Relaxed crystal structures

La2Mg3Sb4 (P-3m1), relaxed in r2SCAN+rVV10:
{"group": "P-3m1", "cell": {"a": 9.3, "c": 7.582}, "sites": [["La", "1a", 0, 0, 0], ["La", "3e", 0.5, 0, 0], ["Sb", "6i", 0.1684, 0.8316, 0.2496], ["Sb", "2d", "1/3", "2/3", 0.7612], ["Mg", "6i", 0.1687, 0.8313, 0.6249]]}

K3La2Sb3 (Cmcm), relaxed in r2SCAN+rVV10:
{"group": "Cmcm", "cell": {"a": 5.14, "b": 14.958, "c": 17.589}, "sites": [["K", "8f", 0, 0.4505, 0.1093], ["K", "4c", 0, 0.1484, 0.25], ["La", "8f", 0, 0.7437, 0.0932], ["Sb", "8f", 0, 0.13, 0.0513], ["Sb", "4c", 0, 0.8409, 0.25]]}

NaLaSb2 (P63/mmc), relaxed in r2SCAN+rVV10:
{"group": "P6_3/mmc", "cell": {"a": 4.957, "c": 12.305}, "sites": [["La", "2a", 0, 0, 0], ["Sb", "4f", "1/3", "2/3", 0.1326], ["Na", "2d", "1/3", "2/3", 0.75]]}

Ca3La2Sb4 (P-3m1), relaxed in r2SCAN+rVV10:
{"group": "P-3m1", "cell": {"a": 9.727, "c": 8.084}, "sites": [["La", "1a", 0, 0, 0], ["La", "3e", 0.5, 0, 0], ["Sb", "6i", 0.1666, 0.8334, 0.2301], ["Sb", "2d", "1/3", "2/3", 0.8026], ["Ca", "6i", 0.1753, 0.8247, 0.6223]]}
